Relaxed point defects in Cu2ZnGeS4 (I-42m)

Each is one defect in a periodic cell, named by the atoms that it adds and removes. Nearby atoms may have rearranged, and its site needn't be the most stable one. Unless it was free, the lattice is the bulk crystal's, which may come from another functional.

Nb in place of one Ge atom (Cu12Ge5NbS24Zn6, charge +1), loosely relaxed in r2SCAN:
48
Lattice="2.6401 -7.9202 -5.3136 2.6401 7.9202 -5.3136 7.9202 -2.6401 5.3136" pbc="T T T"
Cu 5.265 -2.624 -7.986
S 6.535 -3.987 -6.664
S 3.946 -1.314 -6.66
S 9.269 -1.29 -6.665
S 6.612 1.31 -6.667
S 3.995 4.001 -6.667
Ge 5.277 -5.296 -5.316
Zn 7.966 -2.702 -5.341
Nb 5.276 0.01 -5.293
Ge 10.554 -0.021 -5.308
Ge 5.278 5.276 -5.312
S 6.573 -6.554 -3.973
S 4.016 -4.003 -3.964
S 9.288 -4.028 -3.967
S 6.607 -1.335 -3.955
S 11.854 -1.285 -3.96
S 9.283 1.265 -3.963
S 6.56 4.002 -3.966
S 4.006 6.566 -3.964
S 3.936 1.345 -3.947
Cu 5.302 -7.914 -2.677
Cu 2.647 -5.27 -2.654
Cu 7.922 -5.285 -2.652
Cu 10.542 -2.641 -2.684
Cu 5.278 -2.636 -2.637
Cu 2.633 0.006 -2.641
Cu 7.931 -0.011 -2.634
Cu 5.266 2.66 -2.648
S 9.178 -6.666 -1.354
S 6.66 -3.911 -1.36
S 1.348 1.363 -1.356
S 6.629 1.36 -1.364
S 9.199 3.919 -1.362
S 3.916 -1.357 -1.346
S 9.21 -1.368 -1.34
Zn 10.508 -5.342 0.015
Zn 5.341 -5.23 0.019
Ge 7.926 -2.638 0.011
Zn 5.295 -0.008 -0.001
Zn 10.511 0.057 -0.02
Ge 7.923 2.638 -0.019
S 9.207 -3.921 1.35
S 6.646 -1.365 1.354
S 9.177 1.37 1.356
Cu 7.916 -5.282 2.649
Cu 5.275 -2.636 2.657
Cu 7.911 0 2.657
Zn 7.922 -2.646 5.3

Nb in place of one Ge atom (Cu12Ge5NbS24Zn6, charge -1), relaxed in r2SCAN:
48
Lattice="2.6401 -7.9202 -5.3136 2.6401 7.9202 -5.3136 7.9202 -2.6401 5.3136" pbc="T T T"
Zn 5.27 -0.016 -10.606
Cu 5.258 -2.614 -8.005
S 6.528 -3.984 -6.678
S 9.253 -1.324 -6.728
S 4.025 3.988 -6.717
S 3.989 -1.301 -6.649
S 6.582 1.263 -6.628
Ge 5.276 -5.287 -5.33
Zn 7.963 -2.686 -5.349
Ge 10.548 -0.035 -5.332
Nb 5.281 -0.022 -5.137
S 6.565 -6.564 -3.984
S 4.004 -4.012 -3.978
S 9.294 -4.03 -3.993
S 9.272 1.29 -3.962
S 6.592 3.984 -3.993
S 4.004 6.557 -3.975
S 6.711 -1.414 -3.896
S 11.869 -1.311 -3.942
S 3.894 1.408 -3.891
Cu 5.27 -7.912 -2.675
Cu 2.679 -5.324 -2.669
Cu 7.929 -5.292 -2.668
Cu 5.292 -2.669 -2.662
Cu 10.58 -2.682 -2.698
Cu 2.614 0.006 -2.662
Cu 10.561 2.623 -2.666
Cu 7.97 -0.006 -2.63
Cu 5.293 2.687 -2.65
S 9.208 -6.651 -1.381
S 9.255 -1.381 -1.354
S 3.944 -1.347 -1.39
S 6.635 1.355 -1.379
S 9.213 3.925 -1.364
S 6.664 -3.937 -1.35
S 1.332 1.345 -1.342
Zn 10.557 -5.31 -0.075
Zn 5.306 -5.299 -0.028
Ge 2.658 -2.648 -0.023
Ge 7.957 -2.65 -0.021
Zn 5.293 -0.006 -0.023
Zn 10.568 0.044 -0.033
Ge 7.931 2.629 -0.023
S 9.218 -3.938 1.334
S 6.664 -1.365 1.32
S 9.202 1.359 1.321
Cu 5.291 -2.65 2.619
Cu 7.928 -0.005 2.64

Nb in place of one Ge atom (Cu12Ge5NbS24Zn6, atomic moments summing to 0.8 μB), relaxed in r2SCAN:
48
Lattice="2.6401 -7.9202 -5.3136 2.6401 7.9202 -5.3136 7.9202 -2.6401 5.3136" pbc="T T T"
Cu 5.248 -2.632 -7.988
S 6.527 -3.99 -6.674
S 3.909 -1.346 -6.678
S 9.264 -1.303 -6.678
S 6.638 1.331 -6.682
S 3.995 3.996 -6.673
Ge 5.267 -5.289 -5.323
Zn 7.937 -2.689 -5.326
Nb 5.271 0.001 -5.287
Ge 10.539 -0.033 -5.314
Ge 5.277 5.271 -5.318
S 6.569 -6.558 -3.99
S 4.002 -4.002 -3.969
S 9.273 -4.034 -3.984
S 11.838 -1.288 -3.954
S 9.282 1.265 -3.965
S 6.564 4.003 -3.97
S 4.002 6.553 -3.963
S 6.643 -1.367 -3.943
S 3.906 1.363 -3.928
Cu 5.301 -7.917 -2.68
Cu 2.646 -5.28 -2.657
Cu 7.916 -5.292 -2.657
Cu 10.532 -2.661 -2.696
Cu 10.553 2.632 -2.662
Cu 5.265 2.664 -2.657
Cu 5.28 -2.648 -2.649
Cu 2.617 0.007 -2.644
Cu 7.936 -0.015 -2.641
S 9.166 -6.676 -1.352
S 6.661 -3.915 -1.353
S 3.911 -1.365 -1.362
S 6.628 1.357 -1.382
S 9.192 3.912 -1.357
S 9.222 -1.366 -1.344
S 1.328 1.352 -1.344
Zn 5.318 -5.256 -0.01
Zn 10.514 -5.328 -0.012
Ge 7.936 -2.638 -0.004
Zn 5.284 -0.007 -0.025
Zn 10.53 0.039 0.003
Ge 7.909 2.627 -0.018
Zn 10.545 5.262 0.005
S 6.642 -1.363 1.333
S 9.17 1.363 1.342
S 9.197 -3.924 1.352
Cu 5.284 -2.639 2.648
Cu 7.905 -0.005 2.655
